Relaxed structures from a DFT study of these cases:
- an antiparallel bilayer of SnSe2 in AbC AcB stacking; at -4% biaxial strain, sites lettered from the bottom, anions in capitals
- an antiparallel bilayer of SnSe2 midway between AbC AcB and AbC BaC stacking; at -4% biaxial strain, sites lettered from the bottom, anions in capitals
- an antiparallel bilayer of SnSe2 in AbC CbA stacking; at -4% biaxial strain, sites lettered from the bottom, anions in capitals
- an antiparallel bilayer of SnSe2 sliding from AbC AcB to AbC BaC stacking; at -4% biaxial strain, sites lettered from the bottom, anions in capitals
- an antiparallel bilayer of SnSe2 with its upper layer shifted 1/6 of the cell's long diagonal from AbC CbA stacking; at -4% biaxial strain, sites lettered from the bottom, anions in capitals
- an antiparallel bilayer of SnSe2 with its upper layer shifted 5/12 of the cell's long diagonal from AbC CbA stacking; at -4% biaxial strain, sites lettered from the bottom, anions in capitals

They can include metastable forms, forms that only their symmetry keeps from distorting, and reference structures, such as a clean host or a free molecule. Many lattices were held, and may come from another functional.

A free-standing sheet (2 Se and 1 Sn atoms), relaxed in r2SCAN+rVV10:
3
Lattice="3.1723 -1.8315 0 3.1723 1.8315 0 0 0 18" pbc="T T F"
Se 0 0 7.372
Sn 2.115 0 9
Se 4.23 0 10.628

A free-standing sheet (4 Se and 2 Sn atoms), relaxed in r2SCAN+rVV10:
6
Lattice="3.1723 -1.8315 0 3.1723 1.8315 0 0 0 24" pbc="T T F"
Se 0 0 6.809
Sn 2.115 0 8.438
Se 4.23 0 10.068
Se 4.23 0 13.932
Sn 2.115 0 15.562
Se 0 0 17.191

A free-standing sheet (4 Se and 2 Sn atoms), relaxed in r2SCAN+rVV10 with the layers' lateral shift held:
6
Lattice="3.1723 -1.8315 0 3.1723 1.8315 0 0 0 24" pbc="T T F"
Se 0.007 0 6.95
Sn 2.118 0 8.579
Se 4.22 0 10.21
Se 5.295 0 13.791
Sn 3.17 0 15.421
Se 1.052 0 17.05

A free-standing sheet (4 Se and 2 Sn atoms), relaxed in r2SCAN+rVV10:
6
Lattice="3.1723 -1.8315 0 3.1723 1.8315 0 0 0 24" pbc="T T F"
Se 0 0 7.139
Sn 2.115 0 8.768
Se 4.23 0 10.399
Se 0 0 13.602
Sn 4.23 0 15.233
Se 2.115 0 16.861

A free-standing sheet (4 Se and 2 Sn atoms), relaxed in r2SCAN+rVV10 with the layers' lateral shift held:
6
Lattice="3.1723 -1.8315 0 3.1723 1.8315 0 0 0 24" pbc="T T F"
Se 6.339 0 7.11
Sn 2.113 0 8.739
Se 4.237 0 10.371
Se 0.528 0 13.63
Sn 4.759 0 15.261
Se 2.644 0 16.889

A free-standing sheet (4 Se and 2 Sn atoms), relaxed in r2SCAN+rVV10 with the layers' lateral shift held:
6
Lattice="3.1723 -1.8315 0 3.1723 1.8315 0 0 0 24" pbc="T T F"
Se 6.341 0 7.083
Sn 2.114 0 8.711
Se 4.234 0 10.343
Se 1.062 0 13.657
Sn 5.286 0 15.289
Se 3.169 0 16.917

A free-standing sheet (2 Se and 1 Sn atoms), relaxed in r2SCAN+rVV10:
3
Lattice="3.1501 -1.8315 0 3.1501 1.8315 0 0 0 18" pbc="T T F"
Se 6.297 0 7.368
Sn 2.1 0 9
Se 4.203 0 10.632

A free-standing sheet (2 Se and 1 Sn atoms), relaxed in r2SCAN+rVV10:
3
Lattice="3.1945 -1.8315 0 3.1945 1.8315 0 0 0 18" pbc="T T F"
Se 0.003 0 7.376
Sn 2.13 0 9
Se 4.256 0 10.624

A free-standing sheet (2 Se and 1 Sn atoms), relaxed in rev-vdW-DF2:
3
Lattice="3.1912 -1.8424 0 3.1912 1.8424 0 0 0 18" pbc="T T F"
Se 0 0 7.348
Sn 2.127 0 9
Se 4.255 0 10.652

A free-standing sheet (4 Se and 2 Sn atoms), relaxed in rev-vdW-DF2:
6
Lattice="3.1912 -1.8424 0 3.1912 1.8424 0 0 0 24" pbc="T T F"
Se 0 0 6.812
Sn 2.127 0 8.465
Se 4.255 0 10.12
Se 4.255 0 13.88
Sn 2.127 0 15.535
Se 0 0 17.188

A free-standing sheet (4 Se and 2 Sn atoms), relaxed in rev-vdW-DF2 with the layers' lateral shift held:
6
Lattice="3.1912 -1.8424 0 3.1912 1.8424 0 0 0 24" pbc="T T F"
Se 0.01 0 6.961
Sn 2.132 0 8.614
Se 4.241 0 10.271
Se 5.329 0 13.73
Sn 3.188 0 15.386
Se 1.057 0 17.039

A free-standing sheet (4 Se and 2 Sn atoms), relaxed in rev-vdW-DF2:
6
Lattice="3.1912 -1.8424 0 3.1912 1.8424 0 0 0 24" pbc="T T F"
Se 0 0 7.172
Sn 2.127 0 8.825
Se 4.255 0 10.484
Se 0 0 13.516
Sn 4.255 0 15.175
Se 2.127 0 16.827

A free-standing sheet (4 Se and 2 Sn atoms), relaxed in rev-vdW-DF2 with the layers' lateral shift held:
6
Lattice="3.1912 -1.8424 0 3.1912 1.8424 0 0 0 24" pbc="T T F"
Se 6.374 0 7.139
Sn 2.125 0 8.792
Se 4.266 0 10.451
Se 0.531 0 13.55
Sn 4.788 0 15.208
Se 2.659 0 16.86

A free-standing sheet (4 Se and 2 Sn atoms), relaxed in rev-vdW-DF2 with the layers' lateral shift held:
6
Lattice="3.1912 -1.8424 0 3.1912 1.8424 0 0 0 24" pbc="T T F"
Se 6.377 0 7.108
Sn 2.126 0 8.76
Se 4.262 0 10.419
Se 1.071 0 13.581
Sn 5.317 0 15.24
Se 3.186 0 16.892

A free-standing sheet (2 Se and 1 Sn atoms), relaxed in rev-vdW-DF2:
3
Lattice="3.1689 -1.8424 0 3.1689 1.8424 0 0 0 18" pbc="T T F"
Se 6.334 0 7.344
Sn 2.113 0 9
Se 4.229 0 10.656

A free-standing sheet (2 Se and 1 Sn atoms), relaxed in rev-vdW-DF2:
3
Lattice="3.2135 -1.8424 0 3.2135 1.8424 0 0 0 18" pbc="T T F"
Se 0.003 0 7.352
Sn 2.142 0 9
Se 4.281 0 10.648

A free-standing sheet (2 Se and 1 Sn atoms), relaxed in optB86b-vdW:
3
Lattice="3.185 -1.8388 0 3.185 1.8388 0 0 0 18" pbc="T T F"
Se 0 0 7.347
Sn 2.123 0 9
Se 4.247 0 10.653

A free-standing sheet (4 Se and 2 Sn atoms), relaxed in optB86b-vdW:
6
Lattice="3.185 -1.8388 0 3.185 1.8388 0 0 0 24" pbc="T T F"
Se 0 0 6.812
Sn 2.123 0 8.465
Se 4.247 0 10.121
Se 4.247 0 13.879
Sn 2.123 0 15.535
Se 0 0 17.188

A free-standing sheet (4 Se and 2 Sn atoms), relaxed in optB86b-vdW with the layers' lateral shift held:
6
Lattice="3.185 -1.8388 0 3.185 1.8388 0 0 0 24" pbc="T T F"
Se 0.01 0 6.957
Sn 2.127 0 8.611
Se 4.233 0 10.268
Se 5.318 0 13.732
Sn 3.182 0 15.389
Se 1.055 0 17.043

A free-standing sheet (4 Se and 2 Sn atoms), relaxed in optB86b-vdW:
6
Lattice="3.185 -1.8388 0 3.185 1.8388 0 0 0 24" pbc="T T F"
Se 0 0 7.166
Sn 2.123 0 8.819
Se 4.247 0 10.479
Se 0 0 13.521
Sn 4.247 0 15.181
Se 2.123 0 16.834

A free-standing sheet (4 Se and 2 Sn atoms), relaxed in optB86b-vdW with the layers' lateral shift held:
6
Lattice="3.185 -1.8388 0 3.185 1.8388 0 0 0 24" pbc="T T F"
Se 6.362 0 7.133
Sn 2.12 0 8.786
Se 4.257 0 10.445
Se 0.53 0 13.555
Sn 4.778 0 15.214
Se 2.654 0 16.867

A free-standing sheet (4 Se and 2 Sn atoms), relaxed in optB86b-vdW with the layers' lateral shift held:
6
Lattice="3.185 -1.8388 0 3.185 1.8388 0 0 0 24" pbc="T T F"
Se 6.365 0 7.102
Sn 2.122 0 8.756
Se 4.253 0 10.414
Se 1.068 0 13.586
Sn 5.307 0 15.244
Se 3.18 0 16.898

A free-standing sheet (2 Se and 1 Sn atoms), relaxed in optB86b-vdW:
3
Lattice="3.1627 -1.8388 0 3.1627 1.8388 0 0 0 18" pbc="T T F"
Se 6.322 0 7.343
Sn 2.108 0 9
Se 4.221 0 10.657

A free-standing sheet (2 Se and 1 Sn atoms), relaxed in optB86b-vdW:
3
Lattice="3.2073 -1.8388 0 3.2073 1.8388 0 0 0 18" pbc="T T F"
Se 0.004 0 7.351
Sn 2.138 0 9
Se 4.273 0 10.649

A free-standing sheet (2 Se and 1 Sn atoms), relaxed in LDA:
3
Lattice="3.1353 -1.8102 0 3.1353 1.8102 0 0 0 18" pbc="T T F"
Se 0 0 7.367
Sn 2.09 0 9
Se 4.18 0 10.633

A free-standing sheet (4 Se and 2 Sn atoms), relaxed in LDA:
6
Lattice="3.1353 -1.8102 0 3.1353 1.8102 0 0 0 24" pbc="T T F"
Se 0 0 6.876
Sn 2.09 0 8.51
Se 4.18 0 10.146
Se 4.18 0 13.854
Sn 2.09 0 15.49
Se 0 0 17.124

A free-standing sheet (4 Se and 2 Sn atoms), relaxed in LDA with the layers' lateral shift held:
6
Lattice="3.1353 -1.8102 0 3.1353 1.8102 0 0 0 24" pbc="T T F"
Se 0.008 0 7.039
Sn 2.094 0 8.673
Se 4.169 0 10.311
Se 5.234 0 13.689
Sn 3.132 0 15.327
Se 1.04 0 16.961

A free-standing sheet (4 Se and 2 Sn atoms), relaxed in LDA:
6
Lattice="3.1353 -1.8102 0 3.1353 1.8102 0 0 0 24" pbc="T T F"
Se 0 0 7.29
Sn 2.09 0 8.924
Se 4.18 0 10.567
Se 0 0 13.433
Sn 4.18 0 15.077
Se 2.09 0 16.709

A free-standing sheet (4 Se and 2 Sn atoms), relaxed in LDA with the layers' lateral shift held:
6
Lattice="3.1353 -1.8102 0 3.1353 1.8102 0 0 0 24" pbc="T T F"
Se 6.262 0 7.251
Sn 2.087 0 8.885
Se 4.192 0 10.528
Se 0.523 0 13.473
Sn 4.704 0 15.115
Se 2.612 0 16.748

A free-standing sheet (4 Se and 2 Sn atoms), relaxed in LDA with the layers' lateral shift held:
6
Lattice="3.1353 -1.8102 0 3.1353 1.8102 0 0 0 24" pbc="T T F"
Se 6.265 0 7.217
Sn 2.089 0 8.85
Se 4.188 0 10.493
Se 1.052 0 13.507
Sn 5.224 0 15.15
Se 3.129 0 16.783

A free-standing sheet (2 Se and 1 Sn atoms), relaxed in LDA:
3
Lattice="3.1134 -1.8102 0 3.1134 1.8102 0 0 0 18" pbc="T T F"
Se 6.223 0 7.363
Sn 2.076 0 9
Se 4.155 0 10.637

A free-standing sheet (2 Se and 1 Sn atoms), relaxed in LDA:
3
Lattice="3.1573 -1.8102 0 3.1573 1.8102 0 0 0 18" pbc="T T F"
Se 0.004 0 7.371
Sn 2.105 0 9
Se 4.206 0 10.629

A free-standing sheet (4 Se and 2 Sn atoms), relaxed in r2SCAN+rVV10 with the layers' lateral shift held:
6
Lattice="3.1723 -1.8315 0 3.1723 1.8315 0 0 0 24" pbc="T T F"
Se 3.17 1.825 7.028
Sn 2.114 -0.003 8.657
Se 4.233 0.01 10.288
Se 1.06 0.448 13.712
Sn 5.286 0.461 15.343
Se 3.17 0.465 16.972
